Relaxed crystal structures

WPd12 (Im-3), relaxed in r2SCAN:
{"group": "Im-3", "cell": {"a": 7.388}, "sites": [["W", "2a", 0, 0, 0], ["Pd", "24g", 0, 0.1836, 0.3071]]}

Cu12Si (Im-3), relaxed in r2SCAN:
{"group": "Im-3", "cell": {"a": 6.745}, "sites": [["Si", "2a", 0, 0, 0], ["Cu", "24g", 0, 0.1824, 0.3132]]}

TaAu12 (Im-3), relaxed in r2SCAN:
{"group": "Im-3", "cell": {"a": 7.771}, "sites": [["Ta", "2a", 0, 0, 0], ["Au", "24g", 0, 0.181, 0.3115]]}

TaPd12 (Im-3), relaxed in r2SCAN:
{"group": "Im-3", "cell": {"a": 7.413}, "sites": [["Ta", "2a", 0, 0, 0], ["Pd", "24g", 0, 0.184, 0.3089]]}

MoZn12 (Im-3), relaxed in r2SCAN:
{"group": "Im-3", "cell": {"a": 7.336}, "sites": [["Mo", "2a", 0, 0, 0], ["Zn", "24g", 0, 0.1857, 0.314]]}

CrZn12 (Im-3), no spin, relaxed in r2SCAN:
{"group": "Im-3", "cell": {"a": 7.238}, "sites": [["Cr", "2a", 0, 0, 0], ["Zn", "24g", 0, 0.1853, 0.3074]]}

TiAu12 (Im-3), relaxed in r2SCAN:
{"group": "Im-3", "cell": {"a": 7.735}, "sites": [["Ti", "2a", 0, 0, 0], ["Au", "24g", 0, 0.1827, 0.3095]]}

CoCu12 (Im-3), relaxed in PBEsol:
{"group": "Im-3", "cell": {"a": 6.709}, "sites": [["Co", "2a", 0, 0, 0], ["Cu", "24g", 0, 0.1831, 0.3124]]}

Cu12Al (Im-3), relaxed in r2SCAN:
{"group": "Im-3", "cell": {"a": 6.776}, "sites": [["Al", "2a", 0, 0, 0], ["Cu", "24g", 0, 0.185, 0.3142]]}

Ni12Si (Im-3), relaxed in r2SCAN:
{"group": "Im-3", "cell": {"a": 6.546}, "sites": [["Si", "2a", 0, 0, 0], ["Ni", "24g", 0, 0.1847, 0.3108]]}

TiPd12 (Im-3), relaxed in r2SCAN:
{"group": "Im-3", "cell": {"a": 7.372}, "sites": [["Ti", "2a", 0, 0, 0], ["Pd", "24g", 0, 0.1834, 0.3085]]}

ScAg12 (Im-3), relaxed in r2SCAN:
{"group": "Im-3", "cell": {"a": 7.776}, "sites": [["Sc", "2a", 0, 0, 0], ["Ag", "24g", 0, 0.1855, 0.3135]]}
